Relaxed structures: VMoSb4

In VMoSb4, every Mo atom was replaced by W or Re. Each began in the structure of VMoSb4, and the atoms and the lattice relaxed within its symmetry.

VMoSb4 (Cm), relaxed in OFR2 (VASP):
{"group": "Cm", "cell": {"a": 10.014, "b": 3.6, "c": 8.047, "beta": 120.55}, "sites": [["Mo", "2a", 0.3043, 0, 0.3845], ["Sb", "2a", 0.0013, 0, 0.6569], ["Sb", "2a", 0.055, 0.5, 0.2993], ["Sb", "2a", 0.2455, 0.5, 0.0804], ["Sb", "2a", 0.3073, 0, 0.7402], ["V", "2a", 0.0001, 0, 0.003]]}

VMoSb4 (Cm), relaxed in r2SCAN+SOC (our DFT code):
{"group": "Cm", "cell": {"a": 10.054, "b": 3.626, "c": 8.101, "beta": 120.54}, "sites": [["Mo", "2a", 0.3046, 0, 0.385], ["Sb", "2a", 0.001, 0, 0.6569], ["Sb", "2a", 0.0547, 0.5, 0.2976], ["Sb", "2a", 0.2458, 0.5, 0.0822], ["Sb", "2a", 0.3074, 0, 0.7399], ["V", "2a", 0.4999, 0.5, 0.0025]]}

VMoSb4 (Cm), relaxed in TM (VASP):
{"group": "Cm", "cell": {"a": 10.002, "b": 3.543, "c": 8.029, "beta": 120.47}, "sites": [["Mo", "2a", 0.3044, 0, 0.384], ["Sb", "2a", 0.0026, 0, 0.6581], ["Sb", "2a", 0.0549, 0.5, 0.3021], ["Sb", "2a", 0.2452, 0.5, 0.0771], ["Sb", "2a", 0.3065, 0, 0.7389], ["V", "2a", 0.4998, 0.5, 0.0039]]}

VMoSb4 (Cm), relaxed in AM05 (SIESTA):
{"group": "Cm", "cell": {"a": 10.077, "b": 3.589, "c": 8.065, "beta": 120.53}, "sites": [["Mo", "2a", 0.3027, 0, 0.3832], ["Sb", "2a", 0.0013, 0, 0.6559], ["Sb", "2a", 0.0548, 0.5, 0.3013], ["Sb", "2a", 0.2454, 0.5, 0.0782], ["Sb", "2a", 0.3076, 0, 0.7415], ["V", "2a", 0.0017, 0, 0.0041]]}

VWSb4 (Cm), relaxed in PBEsol (our DFT code):
{"group": "Cm", "cell": {"a": 10.01, "b": 3.588, "c": 8.016, "beta": 120.61}, "sites": [["Sb", "2a", 0.002, 0, 0.6573], ["Sb", "2a", 0.0548, 0.5, 0.3015], ["Sb", "2a", 0.2452, 0.5, 0.078], ["Sb", "2a", 0.3074, 0, 0.7403], ["V", "2a", 0.0011, 0, 0.0045], ["W", "2a", 0.3028, 0, 0.3826]]}

VWSb4 (Cm), relaxed in r2SCAN+SOC (our DFT code):
{"group": "Cm", "cell": {"a": 10.057, "b": 3.648, "c": 8.081, "beta": 120.75}, "sites": [["Sb", "2a", 0.0014, 0, 0.657], ["Sb", "2a", 0.0547, 0.5, 0.2984], ["Sb", "2a", 0.2458, 0.5, 0.0819], ["Sb", "2a", 0.3076, 0, 0.7395], ["V", "2a", 0.0003, 0, 0.0038], ["W", "2a", 0.3037, 0, 0.3836]]}

VWSb4 (Cm), relaxed in HSE06 (our DFT code):
{"group": "Cm", "cell": {"a": 9.993, "b": 3.597, "c": 8.033, "beta": 120.68}, "sites": [["Sb", "2a", 0.003, 0, 0.6587], ["Sb", "2a", 0.0546, 0.5, 0.299], ["Sb", "2a", 0.2447, 0.5, 0.0795], ["Sb", "2a", 0.307, 0, 0.7396], ["V", "2a", 0.4992, 0.5, 0.003], ["W", "2a", 0.3049, 0, 0.3843]]}

VWSb4 (Cm), relaxed in AM05 (SIESTA):
{"group": "Cm", "cell": {"a": 10.083, "b": 3.606, "c": 8.05, "beta": 120.69}, "sites": [["Sb", "2a", 0.0018, 0, 0.6565], ["Sb", "2a", 0.0546, 0.5, 0.3017], ["Sb", "2a", 0.2453, 0.5, 0.0775], ["Sb", "2a", 0.3077, 0, 0.7412], ["V", "2a", 0.0021, 0, 0.0053], ["W", "2a", 0.3019, 0, 0.3819]]}

VReSb4 (Cm), unstable to distortion according to a learned potential, relaxed in PBEsol (our DFT code):
{"group": "Cm", "cell": {"a": 9.93, "b": 3.552, "c": 8.015, "beta": 120.13}, "sites": [["Re", "2a", 0.3009, 0, 0.3888], ["Sb", "2a", 0.0544, 0.5, 0.2996], ["Sb", "2a", 0.2465, 0.5, 0.0789], ["Sb", "2a", 0.3071, 0, 0.7418], ["Sb", "2a", 0.4991, 0.5, 0.6532], ["V", "2a", 0.0055, 0, 0.0019]]}

VReSb4 (Cm), unstable to distortion according to a learned potential, relaxed in TM (VASP):
{"group": "Cm", "cell": {"a": 9.923, "b": 3.504, "c": 8.027, "beta": 120.05}, "sites": [["Re", "2a", 0.3023, 0, 0.3899], ["Sb", "2a", 0.0009, 0, 0.6552], ["Sb", "2a", 0.0536, 0.5, 0.3002], ["Sb", "2a", 0.2463, 0.5, 0.0774], ["Sb", "2a", 0.3057, 0, 0.7394], ["V", "2a", 0.0046, 0, 0.0021]]}

VReSb4 (Cm), unstable to distortion according to a learned potential, relaxed in HSE06 (our DFT code):
{"group": "Cm", "cell": {"a": 9.927, "b": 3.496, "c": 8.148, "beta": 120.42}, "sites": [["Re", "2a", 0.3066, 0, 0.3969], ["Sb", "2a", 0.0034, 0, 0.6592], ["Sb", "2a", 0.0541, 0.5, 0.2954], ["Sb", "2a", 0.2429, 0.5, 0.0786], ["Sb", "2a", 0.3041, 0, 0.7363], ["V", "2a", 0.0022, 0, 0.9978]]}

VReSb4 (Cm), unstable to distortion according to a learned potential, relaxed in AM05 (SIESTA):
{"group": "Cm", "cell": {"a": 9.989, "b": 3.589, "c": 8.018, "beta": 120.22}, "sites": [["Re", "2a", 0.2991, 0, 0.3864], ["Sb", "2a", 0.0545, 0.5, 0.3005], ["Sb", "2a", 0.247, 0.5, 0.079], ["Sb", "2a", 0.3079, 0, 0.7435], ["Sb", "2a", 0.4982, 0.5, 0.6512], ["V", "2a", 0.0067, 0, 0.0035]]}
